Relaxed crystal structures

AgCuF3 (P-1), relaxed in r2SCAN:
{"group": "P-1", "cell": {"a": 5.555, "b": 5.553, "c": 8.08, "alpha": 89.12, "beta": 89.38, "gamma": 85.67}, "sites": [["Ag", "2i", 0.034, 0.5031, 0.2503], ["Ag", "2i", 0.4647, 0.0123, 0.7502], ["Cu", "1a", 0, 0, 0], ["Cu", "1b", 0, 0, 0.5], ["Cu", "1e", 0.5, 0.5, 0], ["Cu", "1h", 0.5, 0.5, 0.5], ["F", "2i", 0.0261, 0.9229, 0.7277], ["F", "2i", 0.1867, 0.2674, 0.9644], ["F", "2i", 0.2336, 0.3126, 0.5357], ["F", "2i", 0.2858, 0.7868, 0.4519], ["F", "2i", 0.2922, 0.7917, 0.044], ["F", "2i", 0.4938, 0.4202, 0.2279]]}

CsCuF3 (C2/c), relaxed in r2SCAN:
{"group": "C2/c", "cell": {"a": 6.292, "b": 10.664, "c": 5.413, "beta": 91.53}, "sites": [["Cu", "4a", 0, 0, 0], ["Cs", "4e", 0, 0.3366, 0.25], ["F", "4e", 0, 0.8668, 0.25], ["F", "8f", 0.2182, 0.0772, 0.1886]]}

K3CuF5 (C2/c), relaxed in r2SCAN:
{"group": "C2/c", "cell": {"a": 12.645, "b": 7.178, "c": 6.423, "beta": 90.13}, "sites": [["Cu", "4a", 0, 0, 0], ["K", "4e", 0, 0.4483, 0.25], ["K", "8f", 0.2187, 0.8018, 0.2638], ["F", "4e", 0, 0.8419, 0.25], ["F", "8f", 0.1061, 0.1292, 0.1281], ["F", "8f", 0.3385, -0.0373, -0.0066]]}

FrCuF3 (C2/c), relaxed in r2SCAN:
{"group": "C2/c", "cell": {"a": 6.422, "b": 10.911, "c": 5.425, "beta": 93}, "sites": [["Cu", "4a", 0, 0, 0], ["Fr", "4e", 0, 0.3367, 0.25], ["F", "4e", 0, 0.8702, 0.25], ["F", "8f", 0.2141, 0.0758, 0.1943]]}

FrCuF3 (Pbcn), relaxed in r2SCAN:
{"group": "Pbcn", "cell": {"a": 6.446, "b": 10.905, "c": 5.459}, "sites": [["Cu", "4a", 0, 0, 0], ["Fr", "4c", 0, 0.3358, 0.25], ["F", "4c", 0, 0.8706, 0.25], ["F", "8d", 0.2123, 0.0756, 0.1813]]}

FrCuF3 (C2/c), relaxed in HSE06:
{"group": "C2/c", "cell": {"a": 6.538, "b": 11.121, "c": 5.558, "beta": 88.9}, "sites": [["Cu", "4a", 0, 0, 0], ["Fr", "4e", 0, 0.3364, 0.25], ["F", "4e", 0, 0.8748, 0.25], ["F", "8f", 0.2081, 0.075, 0.1746]]}

FrCuF3 (C2221), relaxed in r2SCAN:
{"group": "C222_1", "cell": {"a": 6.523, "b": 10.657, "c": 10.32}, "sites": [["Fr", "4a", 0.0099, 0, 0], ["Fr", "4b", 0, 0.6862, 0.25], ["Cu", "8c", 0.0055, 0.3507, 0.1143], ["F", "4a", 0.5016, 0, 0], ["F", "4b", 0, 0.2205, 0.25], ["F", "8c", 0.2106, 0.4248, 0.2156], ["F", "8c", 0.8049, 0.269, 0.018]]}

FrCuF3 (C2/c), relaxed in r2SCAN:
{"group": "C2/c", "cell": {"a": 10.779, "b": 6.473, "c": 16.932, "beta": 114.31}, "sites": [["Cu", "4a", 0, 0, 0], ["Cu", "8f", 0.1082, 0.031, 0.1799], ["Fr", "4e", 0, 0.5336, 0.25], ["Fr", "8f", 0.7091, 0.016, 0.0737], ["F", "4e", 0, 0.027, 0.25], ["F", "8f", 0.1847, 0.0176, 0.0921], ["F", "8f", 0.9892, 0.2299, 0.1063], ["F", "8f", 0.9651, 0.8006, 0.0686], ["F", "8f", 0.2291, 0.829, 0.2468]]}
